Relaxed point defects in CaLaN3 (Cmcm)

Each is one defect in a periodic cell, named by the atoms that it adds and removes. Nearby atoms may have rearranged, and its site needn't be the most stable one. Unless it was free, the lattice is the bulk crystal's, which may come from another functional.

One interstitial He atom (Ca12HeLa12N36), relaxed in r2SCAN with the lattice free:
61
Lattice="9.9157 -5.9769 -0.0228 4.9587 -11.9525 -0.0342 -4.9508 11.9257 -10.5393" pbc="T T T"
Ca 7.443 -3.008 -10.563
N 4.959 -2.363 -10.556
Ca 4.966 -0.011 -10.562
Ca 0.012 5.986 -10.55
N 2.513 0.606 -10.517
N -0.058 2.391 -10.465
Ca 2.485 2.97 -10.482
N 0.003 3.642 -10.51
N 4.96 3.601 -10.523
N -2.473 6.582 -10.548
N 2.494 6.572 -10.544
Ca 9.901 -6.006 -10.417
La 7.416 -6.357 -7.954
N 2.491 -2.793 -8.023
N 7.442 -2.786 -7.998
La 2.506 -0.388 -7.951
La 7.451 -0.381 -7.961
N 0.003 0.186 -7.995
N 4.973 0.177 -7.997
N 2.486 3.188 -8.004
N 0.008 6.18 -7.978
La 4.965 -3.359 -7.95
La -0.003 2.616 -7.877
La 4.974 2.607 -7.934
N 9.929 -8.384 -5.42
N 2.49 -5.359 -5.382
N 7.434 -5.362 -5.392
N 4.972 -2.383 -5.367
N 2.499 0.608 -5.39
N 9.934 -9.633 -5.304
Ca 7.442 -8.984 -5.291
N 7.418 -6.614 -5.305
Ca 4.961 -5.988 -5.299
Ca 9.919 -6.022 -5.322
N 4.97 -3.634 -5.268
Ca 2.491 -3.001 -5.277
Ca 7.448 -3.001 -5.282
N 2.504 -0.645 -5.296
N 7.449 -0.636 -5.276
Ca 4.98 -0.029 -5.321
N 0.004 3.593 -5.314
N 0 2.339 -5.224
N 9.833 -6.33 -2.935
N 9.9 -12.176 -2.766
N 7.443 -9.217 -2.812
La 9.884 -8.631 -2.692
La 4.964 -8.518 -2.675
N 4.954 -6.159 -2.738
La 2.477 -5.596 -2.687
La 7.487 -5.622 -2.698
N 2.522 -3.199 -2.729
N 7.481 -3.197 -2.721
La 4.985 -2.653 -2.668
La 2.547 0.296 -2.722
He 5.768 -10.656 -1.564
N 7.415 -12.563 -0.148
N 12.397 -12.573 -0.126
N 9.916 -9.576 -0.09
N 7.434 -6.606 -0.098
N 4.962 -3.588 -0.077
Ca 2.478 -2.976 -0.014
